Relaxed structures: Pnma Ca3SiO(001) on Fd-3m Si(110)

1 cell of Ca3SiO(001) on 3 of Si(110), with [100] along [1-1-2]; the film is strained by +0.3% and +0.3% in the plane and +0.0% along its normal. The learned potential PET-MAD placed the film on the substrate, for up to three pairs of terminations. DFT then relaxed up to 6 Å on each side of the interface, with the rest of the substrate held and the rest of the film rigid, and the same atoms of each slab alone.

The interface (42 Ca, 6 H, 14 O and 86 Si atoms), relaxed in r2SCAN+rVV10:
148
Lattice="3.8403 5.431 0 -7.6806 5.431 0 0 0 60.48" pbc="T T F"
H 0.008 2.223 7.114
H -5.749 4.58 7.114
H -1.909 4.58 7.114
H 1.932 4.58 7.114
H -3.832 7.654 7.114
H 0.008 7.654 7.114
Si 0.008 1.355 8.33
Si -5.753 5.451 8.329
Si -1.913 5.451 8.329
Si 1.927 5.451 8.329
Si -3.832 6.786 8.33
Si 0.008 6.786 8.33
Si -3.835 2.723 10.23
Si 0.006 2.723 10.23
Si -5.754 4.077 10.228
Si -1.914 4.077 10.228
Si 1.927 4.077 10.228
Si -3.835 8.154 10.23
Si 0.004 1.359 12.142
Si -5.758 5.435 12.143
Si -1.918 5.435 12.143
Si 1.922 5.435 12.143
Si -3.836 6.79 12.142
Si 0.004 6.79 12.142
Si -3.84 2.716 14.057
Si 0 2.716 14.057
Si -5.76 4.073 14.057
Si -1.92 4.073 14.057
Si 1.92 4.073 14.057
Si -3.84 8.146 14.057
Si 0 1.358 15.977
Si -5.76 5.431 15.977
Si -1.92 5.431 15.977
Si 1.92 5.431 15.977
Si -3.84 6.789 15.977
Si 0 6.789 15.977
Si -3.84 2.716 17.897
Si 0 2.716 17.897
Si -5.76 4.073 17.897
Si -1.92 4.073 17.897
Si 1.92 4.073 17.897
Si -3.84 8.146 17.897
Si 0 1.358 19.817
Si -5.76 5.431 19.817
Si -1.92 5.431 19.817
Si 1.92 5.431 19.817
Si -3.84 6.789 19.817
Si 0 6.789 19.817
Si -3.84 2.716 21.737
Si 0 2.716 21.737
Si -5.76 4.073 21.737
Si -1.92 4.073 21.737
Si 1.92 4.073 21.737
Si -3.84 8.146 21.737
Si 0 1.358 23.657
Si -5.76 5.431 23.657
Si -1.92 5.431 23.657
Si 1.92 5.431 23.657
Si -3.84 6.789 23.657
Si 0 6.789 23.657
Si 0.005 2.752 25.525
Si -1.95 4.053 25.527
Si 1.971 4.025 25.551
Si -5.799 4.132 25.622
Si -0.043 8.151 25.57
Si -3.796 8.08 25.692
Si 1.925 5.369 27.439
Si 0.021 6.727 27.425
Si -0.195 1.532 27.496
Si -1.868 5.308 27.497
Si -5.82 5.506 27.584
Si -3.822 6.788 27.785
Si -1.338 3.336 28.917
Si -5.48 4.068 29.432
Si 0.195 7.968 29.38
Si 2.351 4.584 29.609
Si -3.713 8.299 29.846
Ca -6.537 6.667 30.435
Ca -1.953 5.991 30.503
Si 0.31 4.062 30.578
Ca -2.076 1.789 31.782
Si -3.938 7.364 32.2
O 0.12 0.56 32.313
Ca -5.627 4.352 32.356
O -3.758 3.102 32.568
Si -0.159 4.546 32.7
Ca 2.828 4.632 33.683
Ca 0.875 1.867 33.899
Ca -2.804 4.401 34.006
Ca -0.803 7.173 33.964
Ca -3.798 7.324 35.348
Si -1.844 1.832 35.646
O 1.998 3.221 35.565
Si -5.689 4.602 35.592
O -1.891 5.949 35.623
Ca 0.081 4.565 35.8
Ca 3.097 4.523 37.193
Ca -1.01 7.446 37.183
Ca 1.176 1.811 37.274
Ca -2.924 4.73 37.285
Ca -1.863 1.873 38.671
O 0.058 0.514 38.895
O -3.782 3.229 38.895
Si 0.047 4.57 38.9
Si -3.773 7.321 38.888
Ca -5.703 4.585 39.12
Ca 2.787 4.648 40.519
Ca -0.794 7.161 40.508
Ca 0.859 1.933 40.601
Ca -2.714 4.442 40.611
Ca -3.787 7.296 41.997
Si -1.873 1.854 42.214
O 1.978 3.229 42.222
Si -5.696 4.606 42.225
O -1.862 5.945 42.221
Ca 0.061 4.592 42.446
Ca 3.097 4.523 43.845
Ca -1.01 7.446 43.835
Ca 1.176 1.811 43.927
Ca -2.924 4.73 43.937
Ca -1.863 1.873 45.323
O 0.058 0.514 45.547
O -3.782 3.229 45.548
Si -3.773 7.321 45.54
Si 0.047 4.57 45.552
Ca -5.703 4.585 45.772
Ca 2.787 4.648 47.171
Ca -0.794 7.161 47.161
Ca 0.859 1.933 47.254
Ca -2.714 4.442 47.263
Ca -3.785 7.3 48.69
O 1.958 3.223 48.835
O -1.847 5.943 48.83
Si -1.874 1.861 48.871
Si -5.694 4.593 48.868
Ca 0.067 4.593 49.017
Ca 3.09 4.607 50.333
Ca -2.948 4.603 50.374
Ca 1.104 1.886 50.722
Ca -0.965 7.318 50.666
Si 0.059 4.6 52.021
Si -3.767 7.315 51.98
O -0.108 0.257 52.23
Ca -1.87 1.874 52.167
O -3.613 3.504 52.243
Ca -5.703 4.579 52.321
Ca 2.551 4.08 53.401
Ca -2.429 5.131 53.412

The strained slab of Pnma Ca3SiO(001) alone (42 Ca, 14 O and 14 Si atoms), relaxed in r2SCAN+rVV10:
70
Lattice="3.8403 5.431 0 -7.6806 5.431 0 0 0 35.84" pbc="T T F"
Ca 1.291 2.271 6.727
Ca -2.56 4.994 6.729
O 0.135 0.672 7.937
Ca -1.964 1.752 7.852
O -3.681 3.371 7.938
Ca -5.759 4.53 8
Si -0.038 4.475 8.128
Si -3.865 7.21 8.099
Ca 2.805 4.493 9.387
Ca -0.97 7.159 9.386
Ca 0.804 1.783 9.809
Ca -2.857 4.371 9.812
Ca -3.807 7.29 11.116
Si -1.931 1.795 11.258
O 1.964 3.207 11.282
Si -5.739 4.558 11.254
O -1.897 5.941 11.282
Ca 0.074 4.63 11.431
Ca 3.074 4.509 12.883
Ca -1.033 7.431 12.872
Ca 1.154 1.796 12.964
Ca -2.946 4.715 12.974
Ca -1.885 1.858 14.361
O 0.035 0.5 14.584
O -3.805 3.214 14.585
Si 0.024 4.555 14.589
Si -3.796 7.307 14.578
Ca -5.726 4.57 14.809
Ca 2.764 4.633 16.208
Ca -0.816 7.146 16.198
Ca 0.836 1.918 16.291
Ca -2.736 4.428 16.3
Ca -3.809 7.281 17.687
Si -1.896 1.839 17.903
O 1.956 3.214 17.911
Si -5.719 4.591 17.914
O -1.885 5.931 17.91
Ca 0.038 4.578 18.135
Ca 3.074 4.509 19.535
Ca -1.033 7.431 19.524
Ca 1.154 1.796 19.616
Ca -2.946 4.715 19.627
Ca -1.885 1.858 21.013
O 0.035 0.5 21.236
O -3.805 3.214 21.237
Si 0.024 4.555 21.241
Si -3.796 7.307 21.23
Ca -5.726 4.57 21.461
Ca 0.836 1.918 22.943
Ca 2.764 4.633 22.86
Ca -0.816 7.146 22.85
Ca -2.736 4.428 22.953
Ca -3.807 7.286 24.379
O 1.935 3.208 24.525
O -1.87 5.928 24.519
Si -1.897 1.847 24.56
Si -5.716 4.578 24.558
Ca 0.045 4.578 24.706
Ca 3.067 4.592 26.023
Ca -2.97 4.588 26.064
Ca 1.081 1.871 26.412
Ca -0.988 7.304 26.355
Si 0.036 4.585 27.711
Si -3.79 7.3 27.669
O -0.13 0.243 27.92
Ca -1.892 1.859 27.857
O -3.636 3.489 27.933
Ca -5.725 4.564 28.011
Ca 2.529 4.065 29.091
Ca -2.452 5.117 29.101

The interface (42 Ca, 6 H, 14 O and 86 Si atoms), relaxed in r2SCAN+rVV10:
148
Lattice="3.8403 5.431 0 -7.6806 5.431 0 0 0 60.48" pbc="T T F"
H 0.008 2.223 7.229
H -5.749 4.58 7.229
H -1.909 4.58 7.229
H 1.932 4.58 7.229
H -3.832 7.654 7.229
H 0.008 7.654 7.229
Si 0.008 1.355 8.445
Si -5.753 5.451 8.444
Si -1.913 5.451 8.444
Si 1.927 5.451 8.444
Si -3.832 6.786 8.445
Si 0.008 6.786 8.445
Si -3.835 2.723 10.345
Si 0.006 2.723 10.345
Si -5.754 4.077 10.343
Si -1.914 4.077 10.343
Si 1.927 4.077 10.343
Si -3.835 8.154 10.345
Si 0.004 1.359 12.257
Si -5.758 5.435 12.258
Si -1.918 5.435 12.258
Si 1.922 5.435 12.258
Si -3.836 6.79 12.257
Si 0.004 6.79 12.257
Si -3.84 2.716 14.172
Si 0 2.716 14.172
Si -5.76 4.073 14.172
Si -1.92 4.073 14.172
Si 1.92 4.073 14.172
Si -3.84 8.146 14.172
Si 0 1.358 16.092
Si -5.76 5.431 16.092
Si -1.92 5.431 16.092
Si 1.92 5.431 16.092
Si -3.84 6.789 16.092
Si 0 6.789 16.092
Si -3.84 2.716 18.012
Si 0 2.716 18.012
Si -5.76 4.073 18.012
Si -1.92 4.073 18.012
Si 1.92 4.073 18.012
Si -3.84 8.146 18.012
Si 0 1.358 19.932
Si -5.76 5.431 19.932
Si -1.92 5.431 19.932
Si 1.92 5.431 19.932
Si -3.84 6.789 19.932
Si 0 6.789 19.932
Si -3.84 2.716 21.852
Si 0 2.716 21.852
Si -5.76 4.073 21.852
Si -1.92 4.073 21.852
Si 1.92 4.073 21.852
Si -3.84 8.146 21.852
Si 0 1.358 23.772
Si -5.76 5.431 23.772
Si -1.92 5.431 23.772
Si 1.92 5.431 23.772
Si -3.84 6.789 23.772
Si 0 6.789 23.772
Si -3.856 2.732 25.742
Si -0.022 2.695 25.673
Si 1.901 4.04 25.673
Si -5.756 4.094 25.747
Si -1.927 4.08 25.675
Si -3.823 8.144 25.693
Si 1.815 5.583 27.468
Si 0.012 1.316 27.566
Si -1.896 5.443 27.576
Si -3.853 6.789 27.607
Si -5.745 5.405 27.741
Si -0.067 6.941 27.782
Si 1.814 3.564 28.566
Si -1.724 4.071 29.444
Si -3.867 8.385 29.402
Si 0.037 2.555 29.566
Si -3.637 2.847 29.915
Si -5.76 4.211 29.87
Ca 2.407 5.652 30.51
Ca -2.096 6.661 30.592
Ca -5.318 7.108 31.644
Si -3.056 9.794 32.096
Si 0.47 7.201 32.15
Ca -1.139 4.231 32.329
O -3.188 5.865 32.297
O 0.796 3.081 32.475
Ca -4.246 4.46 33.595
Ca -0.014 1.6 33.822
Ca 1.865 4.275 33.877
Ca -2.38 7.15 33.881
Ca 0.738 7.18 35.226
Si -1.135 4.469 35.513
O 2.702 5.813 35.469
O -1.167 8.527 35.483
Si -5.009 7.17 35.554
Ca -3.03 9.895 35.768
Ca -0.3 1.884 37.085
Ca -3.874 4.393 37.095
Ca 1.627 4.599 37.187
Ca -1.954 7.112 37.176
Ca -4.993 7.174 38.573
O 0.768 3.099 38.797
O -3.072 5.815 38.797
Si 0.777 7.191 38.79
Si -3.084 9.871 38.802
Ca -1.153 4.454 39.022
Ca -0.084 1.6 40.41
Ca -4.184 4.517 40.421
Ca 1.837 4.312 40.513
Ca -2.272 7.233 40.503
Ca 0.764 7.165 41.899
Si -1.146 4.476 42.127
O 2.688 5.815 42.123
Si -5.004 7.155 42.116
O -1.152 8.529 42.124
Ca -3.07 9.893 42.348
Ca -0.3 1.884 43.737
Ca -3.874 4.393 43.747
Ca 1.627 4.599 43.839
Ca -1.954 7.112 43.829
Ca -4.993 7.174 45.225
O 0.768 3.099 45.45
O -3.072 5.815 45.449
Si 0.777 7.191 45.442
Si -3.084 9.871 45.454
Ca -1.153 4.454 45.674
Ca -0.084 1.6 47.063
Ca -4.184 4.517 47.073
Ca 1.837 4.312 47.165
Ca -2.272 7.233 47.156
Ca 0.722 7.104 48.607
O 2.701 5.807 48.74
O -1.162 8.541 48.741
Si -1.113 4.518 48.759
Si -4.985 7.181 48.755
Ca -3.069 9.89 48.92
Ca -0.193 1.956 50.205
Ca -3.828 4.522 50.21
Ca -1.993 7.269 50.649
Ca 1.784 4.602 50.653
Si 0.845 7.278 51.865
Si -3.016 9.973 51.937
Ca -4.966 7.21 52.031
O 0.643 2.963 52.092
O -3.163 5.653 52.094
Ca -1.067 4.579 52.205
Ca -0.48 1.341 53.294
Ca -4.319 4.054 53.296

The strained slab of Pnma Ca3SiO(001) alone (42 Ca, 14 O and 14 Si atoms), relaxed in r2SCAN+rVV10:
70
Lattice="3.8403 5.431 0 -7.6806 5.431 0 0 0 35.84" pbc="T T F"
Ca 2.014 4.876 6.738
Ca -1.816 7.585 6.736
O 0.891 3.253 7.948
O -2.972 5.985 7.947
Ca -5.069 7.069 7.865
Ca -1.188 4.411 8.008
Si 0.708 7.092 8.107
Si -3.147 9.787 8.137
Ca -0.236 1.609 9.394
Ca -4.145 4.376 9.398
Ca 1.712 4.256 9.822
Ca -2.299 7.095 9.817
Ca 0.768 7.175 11.125
Si -1.166 4.441 11.263
O 2.676 5.825 11.292
Si -5.039 7.108 11.266
O -1.142 8.522 11.292
Ca -3.036 9.943 11.439
Ca -0.299 1.885 12.881
Ca -3.872 4.393 12.892
Ca 1.628 4.6 12.983
Ca -1.953 7.112 12.973
Ca -4.992 7.174 14.37
O 0.769 3.099 14.594
O -3.071 5.815 14.593
Si 0.778 7.191 14.586
Si -3.083 9.871 14.598
Ca -1.151 4.454 14.818
Ca -0.082 1.6 16.207
Ca -4.183 4.517 16.217
Ca 1.838 4.312 16.309
Ca -2.27 7.234 16.3
Ca 0.765 7.165 17.696
Si -1.145 4.476 17.923
O 2.689 5.815 17.919
Si -5.003 7.155 17.912
O -1.151 8.53 17.92
Ca -3.068 9.893 18.144
Ca -0.299 1.885 19.533
Ca -3.872 4.393 19.544
Ca 1.628 4.6 19.636
Ca -1.953 7.112 19.625
Ca -4.992 7.174 21.022
O 0.769 3.099 21.246
O -3.071 5.815 21.245
Si 0.778 7.191 21.239
Si -3.083 9.871 21.25
Ca -1.151 4.454 21.47
Ca -0.082 1.6 22.859
Ca -4.183 4.517 22.869
Ca 1.838 4.312 22.962
Ca -2.27 7.234 22.952
Ca 0.724 7.104 24.404
O 2.702 5.807 24.536
O -1.16 8.541 24.537
Si -1.112 4.518 24.555
Si -4.984 7.181 24.552
Ca -3.067 9.89 24.717
Ca -0.192 1.956 26.001
Ca -3.827 4.522 26.007
Ca 1.785 4.602 26.449
Ca -1.992 7.269 26.445
Si 0.846 7.278 27.662
Si -3.015 9.973 27.733
Ca -4.965 7.21 27.828
O 0.644 2.963 27.888
O -3.162 5.653 27.89
Ca -1.066 4.579 28.002
Ca -0.479 1.341 29.091
Ca -4.317 4.054 29.093

The interface (42 Ca, 6 H, 14 O and 86 Si atoms), relaxed in r2SCAN+rVV10:
148
Lattice="3.8403 5.431 0 -7.6806 5.431 0 0 0 60.48" pbc="T T F"
H 0.008 2.223 7.254
H -5.749 4.58 7.254
H -1.909 4.58 7.254
H 1.932 4.58 7.254
H -3.832 7.654 7.254
H 0.008 7.654 7.254
Si 0.008 1.355 8.47
Si -5.753 5.451 8.469
Si -1.913 5.451 8.469
Si 1.927 5.451 8.469
Si -3.832 6.786 8.47
Si 0.008 6.786 8.47
Si -3.835 2.723 10.37
Si 0.006 2.723 10.37
Si -5.754 4.077 10.368
Si -1.914 4.077 10.368
Si 1.927 4.077 10.368
Si -3.835 8.154 10.37
Si 0.004 1.359 12.282
Si -5.758 5.435 12.284
Si -1.918 5.435 12.284
Si 1.922 5.435 12.284
Si -3.836 6.79 12.282
Si 0.004 6.79 12.282
Si -3.84 2.716 14.197
Si 0 2.716 14.197
Si -5.76 4.073 14.197
Si -1.92 4.073 14.197
Si 1.92 4.073 14.197
Si -3.84 8.146 14.197
Si 0 1.358 16.117
Si -5.76 5.431 16.117
Si -1.92 5.431 16.117
Si 1.92 5.431 16.117
Si -3.84 6.789 16.117
Si 0 6.789 16.117
Si -3.84 2.716 18.037
Si 0 2.716 18.037
Si -5.76 4.073 18.037
Si -1.92 4.073 18.037
Si 1.92 4.073 18.037
Si -3.84 8.146 18.037
Si 0 1.358 19.957
Si -5.76 5.431 19.957
Si -1.92 5.431 19.957
Si 1.92 5.431 19.957
Si -3.84 6.789 19.957
Si 0 6.789 19.957
Si -3.84 2.716 21.877
Si 0 2.716 21.877
Si -5.76 4.073 21.877
Si -1.92 4.073 21.877
Si 1.92 4.073 21.877
Si -3.84 8.146 21.877
Si 0 1.358 23.798
Si -5.76 5.431 23.798
Si -1.92 5.431 23.798
Si 1.92 5.431 23.798
Si -3.84 6.789 23.798
Si 0 6.789 23.798
Si -0.008 2.704 25.701
Si -3.821 2.751 25.718
Si -1.901 4.1 25.691
Si -1.945 9.512 25.718
Si 1.921 4.051 25.763
Si -3.852 8.133 25.763
Si -0.063 1.344 27.606
Si -5.771 5.446 27.631
Si -1.929 5.493 27.569
Si 0.104 6.663 27.567
Si -3.859 6.811 27.743
Si 1.961 5.254 27.811
Si -3.643 3.354 28.482
Si -1.849 9.22 29.355
Si -0.266 2.718 29.482
Si -1.892 4.386 29.634
Si 1.721 3.86 29.938
Si -3.802 7.968 29.869
Ca -7.486 5.512 30.503
Ca 0.206 7.129 30.782
Ca -4.278 5.067 31.615
Si -2.618 7.73 32.049
Si 1.507 4.87 32.175
O -2.73 3.401 32.312
O -6.386 6.259 32.26
Ca -0.622 2.389 32.408
Ca -5.279 7.602 33.618
Ca -1.808 5.039 33.659
Ca -3.326 10.318 33.801
Ca 0.075 7.88 33.936
Ca 1.212 4.89 35.187
O -0.751 6.265 35.404
Si -0.728 2.222 35.49
Si -4.537 4.931 35.497
O -4.537 8.99 35.453
Ca -2.707 7.571 35.733
Ca -3.723 10.467 37.047
Ca -1.536 4.832 37.139
Ca 0.384 7.544 37.057
Ca -5.636 7.751 37.149
Ca -4.575 4.894 38.535
O -2.655 3.535 38.759
Si 1.195 4.911 38.752
O -6.495 6.25 38.76
Si -2.666 7.591 38.764
Ca -0.735 2.175 38.984
Ca 0.074 7.668 40.383
Ca -3.506 10.182 40.373
Ca -1.854 4.954 40.466
Ca -5.426 7.463 40.475
Ca 1.181 4.886 41.862
Si -0.728 2.196 42.089
Si -4.586 4.875 42.078
O -0.734 6.25 42.086
O -4.575 8.966 42.085
Ca -2.652 7.613 42.31
Ca 0.384 7.544 43.71
Ca -3.723 10.467 43.699
Ca -1.536 4.832 43.791
Ca -5.636 7.751 43.801
Ca -4.575 4.894 45.188
O -2.655 3.535 45.411
Si 1.195 4.911 45.404
O -6.495 6.25 45.412
Si -2.666 7.591 45.416
Ca -0.735 2.175 45.636
Ca 0.074 7.668 47.035
Ca -3.506 10.182 47.025
Ca -1.854 4.954 47.118
Ca -5.426 7.463 47.127
Ca 1.233 4.955 48.563
Si -0.771 2.128 48.725
Si -4.603 4.855 48.728
O -0.753 6.246 48.701
O -4.573 8.943 48.7
Ca -2.646 7.617 48.886
Ca -1.663 4.699 50.216
Ca -5.724 7.573 50.219
Ca 0.204 7.495 50.57
Ca -3.71 10.263 50.565
Si 1.128 4.812 51.835
Si -2.705 7.541 51.898
Ca -4.606 4.848 52.023
O -2.523 3.686 52.079
O -6.401 6.429 52.081
Ca -0.825 2.048 52.212
Ca -1.393 5.323 53.271
Ca -5.232 8.041 53.274

The strained slab of Pnma Ca3SiO(001) alone (42 Ca, 14 O and 14 Si atoms), relaxed in r2SCAN+rVV10:
70
Lattice="3.8403 5.431 0 -7.6806 5.431 0 0 0 35.84" pbc="T T F"
Ca -0.078 7.194 6.721
Ca -3.931 9.916 6.719
Ca -4.493 5.036 7.825
O -2.79 3.399 7.923
O -6.604 6.095 7.922
Ca -0.696 2.258 7.977
Si 1.235 4.99 8.106
Si -2.596 7.718 8.132
Ca -1.672 5.026 9.434
Ca -5.444 7.689 9.439
Ca 0.218 7.82 9.775
Ca -3.438 10.402 9.771
Ca 1.18 4.91 11.122
Si -0.703 2.246 11.251
Si -4.535 4.976 11.26
O -0.716 6.279 11.292
O -4.576 9.012 11.293
Ca -2.692 7.581 11.442
Ca 0.386 7.568 12.892
Ca -3.721 10.49 12.881
Ca -1.535 4.856 12.973
Ca -5.635 7.774 12.983
Ca -4.574 4.917 14.37
O -2.653 3.559 14.593
Si 1.196 4.935 14.586
O -6.493 6.273 14.594
Si -2.665 7.614 14.598
Ca -0.733 2.198 14.818
Ca 0.075 7.692 16.217
Ca -3.505 10.205 16.207
Ca -1.852 4.977 16.3
Ca -5.425 7.487 16.309
Ca 1.183 4.909 17.696
Si -0.727 2.219 17.923
Si -4.585 4.899 17.912
O -0.733 6.273 17.92
O -4.574 8.99 17.919
Ca -2.65 7.637 18.144
Ca 0.386 7.568 19.544
Ca -3.721 10.49 19.534
Ca -1.535 4.856 19.625
Ca -5.635 7.774 19.636
Ca -4.574 4.917 21.022
O -2.653 3.559 21.245
Si 1.196 4.935 21.239
O -6.493 6.273 21.246
Si -2.665 7.614 21.25
Ca -0.733 2.198 21.47
Ca 0.075 7.692 22.869
Ca -3.505 10.205 22.859
Ca -1.852 4.977 22.952
Ca -5.425 7.487 22.962
Ca 1.234 4.978 24.397
O -0.752 6.269 24.535
O -4.572 8.967 24.534
Si -0.769 2.152 24.559
Si -4.601 4.879 24.562
Ca -2.644 7.64 24.72
Ca -1.661 4.723 26.05
Ca -5.722 7.596 26.054
Ca 0.205 7.518 26.404
Ca -3.708 10.287 26.4
Si 1.13 4.836 27.669
Si -2.704 7.565 27.732
O -2.521 3.709 27.914
Ca -4.605 4.872 27.857
O -6.399 6.452 27.915
Ca -0.823 2.071 28.046
Ca -1.391 5.347 29.106
Ca -5.23 8.065 29.108
